Relaxed point defects in SnO10H22Cl6 (P21/c)

Each is one defect in a periodic cell, named by the atoms that it adds and removes. Nearby atoms may have rearranged, and its site needn't be the most stable one. Unless it was free, the lattice is the bulk crystal's, which may come from another functional.

Sn in place of one Cl atom (Cl23H88O40Sn5, charge +2, atomic moments summing to 0.8 μB), relaxed in r2SCAN+rVV10:
156
Lattice="8.9122 -7.047 -0.0066 8.9122 7.047 -0.0066 0.5757 0 13.6509" pbc="T T T"
Cl 15.522 0.902 0.256
Cl 6.7 0.913 0.35
Cl 9.828 -4.919 0.829
Cl 9.957 2.051 0.773
H 6.981 -2.906 1.049
H 6.873 4.23 0.956
H 12.233 0.013 1.21
H 3.251 0.067 1.318
O 13.063 2.903 1.283
O 4.101 2.923 1.374
H 5.106 -3.828 1.455
H 5.062 3.261 1.478
H 12.931 1.925 1.557
H 3.992 1.946 1.663
O 6.442 -3.129 1.832
H 12.417 3.532 1.815
O 6.381 3.986 1.765
H 12.392 -3.502 1.931
H 11.031 5.007 1.944
O 12.607 0.497 1.975
H 11.013 -2.031 2.135
O 3.659 0.523 2.083
Cl 8.909 -0.953 2.212
Cl 8.863 6.185 2.219
H 7.011 3.456 2.331
H 7.028 -3.663 2.435
H 4.401 -0.052 2.414
H 13.349 -0.054 2.351
O 11.645 4.532 2.532
H 8.718 2.234 2.596
O 11.654 -2.504 2.696
H 5.938 -1.723 2.69
H 14.834 -1.696 2.673
H 8.687 -4.955 2.815
O 5.528 -1.01 3.248
H 11.413 0.7 3.225
O 14.402 -1.012 3.252
O 8.112 2.613 3.265
H 11.097 4.265 3.308
H 2.478 0.744 3.376
O 8.084 -4.533 3.458
H 11.12 -2.813 3.467
H 13.736 -1.501 3.765
H 7.745 1.842 3.767
H 4.925 -1.472 3.856
H 7.674 -5.273 3.969
O 10.929 0.969 4.046
H 6.636 -0.111 4.118
H 9.155 3.531 4.143
O 1.991 1.011 4.194
H 9.181 -3.608 4.33
H 15.455 -0.188 4.272
Cl 13.698 2.652 4.442
H 11.594 1.417 4.591
Cl 4.8 2.65 4.607
O 9.889 4.053 4.586
O 9.9 -3.048 4.741
O 7.246 0.456 4.673
H 10.157 0.011 4.778
H 2.667 1.403 4.772
H 1.187 0.028 4.873
O 16.048 0.35 4.87
H 9.604 -1.565 5.116
H 8.553 -0.257 5.116
H 9.576 5.474 5.07
H 17.405 -0.299 5.209
O 9.494 -0.579 5.344
H 10.201 3.51 5.333
H 6.723 0.747 5.44
O 9.45 6.437 5.395
H 10.287 -3.561 5.473
H 15.533 0.558 5.669
Cl 3.7 -1.301 6.024
Cl 12.646 -1.326 6.05
Cl 6.998 4.359 6.548
Cl 7.022 -2.231 6.7
Sn 13.382 3.269 6.693
Sn 13.598 -3.399 6.763
Cl 11.143 2.432 7.037
Cl 11.484 -4.532 7.165
Cl 5.964 1.203 7.64
Cl 14.619 1.406 7.727
H 2.514 -0.451 7.848
H 11.759 -0.669 8.026
H 8.244 -3.36 8.222
H 8.067 3.399 8.228
O 8.743 -6.318 8.306
Sn 5.393 -1.17 8.324
O 9.026 0.563 8.334
H 9.688 -6.637 8.482
H 9.997 0.222 8.516
H 8.634 -5.389 8.649
H 8.878 1.56 8.596
O 2.147 -0.335 8.745
H 15.735 -1.45 8.809
O 11.257 -0.457 8.837
H 16.996 0.019 8.825
H 8.41 0.007 8.879
O 8.478 2.937 8.986
O 8.434 -3.752 9.098
Cl 13.696 -2.883 9.108
H 2.771 0.234 9.269
O 16.33 -0.976 9.415
H 11.853 0.104 9.421
H 9.189 3.536 9.357
H 9.299 -3.378 9.452
O 7.356 -1.069 9.666
H 10.576 5.283 9.664
H 7.755 -1.958 9.774
H 10.851 -1.854 9.81
H 13.519 1.377 9.794
H 4.521 1.661 9.802
H 15.803 -0.778 10.237
O 10.245 4.516 10.188
H 7.268 -4.271 10.339
O 10.436 -2.594 10.321
O 3.977 1.016 10.291
H 7.307 2.711 10.293
O 12.864 0.949 10.376
H 6.965 -0.783 10.554
H 12.445 1.673 10.909
H 9.66 4.895 10.878
H 3.511 1.589 10.964
O 6.66 -4.539 11.062
H 9.948 -2.185 11.066
O 6.791 2.429 11.085
H 13.956 -0.044 11.241
H 11.311 3.64 11.173
H 11.476 -3.549 11.314
H 5.117 0.159 11.273
Cl 9.487 -6.132 11.36
Cl 9.553 0.843 11.375
O 14.724 -0.602 11.536
H 7.215 -5.015 11.708
O 5.816 -0.439 11.654
H 7.444 2.006 11.672
O 11.929 3.107 11.746
H 5.893 -3.502 11.764
H 6.035 3.43 11.813
O 12.052 -4.094 11.911
H 14.402 -2.026 12.025
H 5.38 -1.894 12.053
H 13.183 3.839 12.106
H 13.359 -3.347 12.244
O 14.311 -2.989 12.349
O 5.235 -2.872 12.264
H 15.147 -0.141 12.294
H 6.218 0.011 12.434
H 11.422 2.845 12.543
H 11.52 -4.294 12.71
Cl 8.479 -2.114 12.739
Cl 8.536 4.952 12.766
Cl 11.751 -1.019 13.259
Cl 2.832 -0.856 13.267
Sn 9.471 -7.024 13.62
Sn 9.524 -0.042 13.635
